Relaxed point defects in InGd3O6 (Ia-3)

Each is one defect in a periodic cell, named by the atoms that it adds and removes. Nearby atoms may have rearranged, and its site needn't be the most stable one. Unless it was free, the lattice is the bulk crystal's, which may come from another functional.

One O vacancy (Gd24In8O47), relaxed in r2SCAN:
79
Lattice="0 0 -10.6532 0 10.6532 0 10.6532 10.6532 -10.6532" pbc="T T T"
O 9.475 12.301 -19.999
O 9.356 17.176 -19.643
Gd 10.289 10.65 -18.629
O 9.311 14.776 -17.634
O 9.431 19.64 -17.28
O 8.937 11.959 -17.198
O 6.981 17.298 -17.172
Gd 10.62 13.298 -16.306
Gd 7.976 10.301 -15.995
Gd 7.984 15.631 -15.991
Gd 5.367 13.384 -15.563
Gd 10.627 18.644 -15.623
O 6.988 11.972 -14.78
O 8.987 17.277 -14.78
O 4.12 7.016 -14.681
O 6.522 9.006 -14.683
O 9.411 14.318 -14.654
O 4.045 11.858 -14.435
O 9.34 9.464 -14.325
O 6.604 14.776 -14.327
Gd 4.948 5.351 -13.32
In 7.991 7.995 -13.319
Gd 5.685 10.664 -13.327
In 8.017 13.315 -13.294
Gd 10.294 15.973 -13.31
O 4.023 9.45 -12.342
O 9.374 11.866 -12.281
O 6.634 17.174 -12.324
O 6.561 12.325 -11.983
O 4.115 14.306 -12.01
O 9.454 17.641 -11.96
O 3.669 6.635 -11.86
O 6.984 9.363 -11.865
O 1.661 11.952 -11.839
O 9.02 14.676 -11.828
Gd 5.341 7.979 -11.037
Gd 2.672 10.292 -10.681
Gd 2.665 4.975 -10.646
Gd 8.006 11.018 -10.647
Gd 8.004 16.338 -10.647
Gd 0.002 7.986 -10.289
Gd 5.35 13.341 -10.336
O 3.854 11.857 -9.611
O 8.994 9.342 -9.461
O 1.645 6.623 -9.449
O 6.541 7.002 -9.362
O 4.134 8.944 -9.36
O 7.035 14.685 -9.427
O 1.288 3.64 -9.267
O 4.125 4.239 -9.14
O 1.317 9.465 -9
O 6.652 11.864 -8.991
Gd 4.991 10.59 -8.121
Gd 0.358 5.305 -7.97
In 2.647 7.993 -8
In 7.989 13.317 -7.992
Gd 5.692 15.999 -8.005
In 7.997 18.64 -7.998
In 2.84 13.394 -7.795
O 4.013 6.564 -6.992
O 6.627 9.454 -7.018
O 1.195 11.735 -6.801
O 1.203 7.031 -6.635
O 3.714 9.459 -6.553
O 6.472 14.311 -6.62
O 1.504 4.106 -6.388
Gd 5.322 8.016 -5.698
Gd 2.647 5.714 -5.319
Gd 2.582 10.95 -5.285
O 3.677 4.044 -4.142
O 1.64 9.35 -4.121
O 1.2 1.673 -3.965
O 1.294 6.544 -3.659
In 2.653 2.676 -2.67
In 2.654 7.985 -2.654
Gd 0.336 10.658 -2.635
O 1.296 4.126 -1.648
O 1.191 8.986 -1.313
Gd 0.041 2.667 -0.308
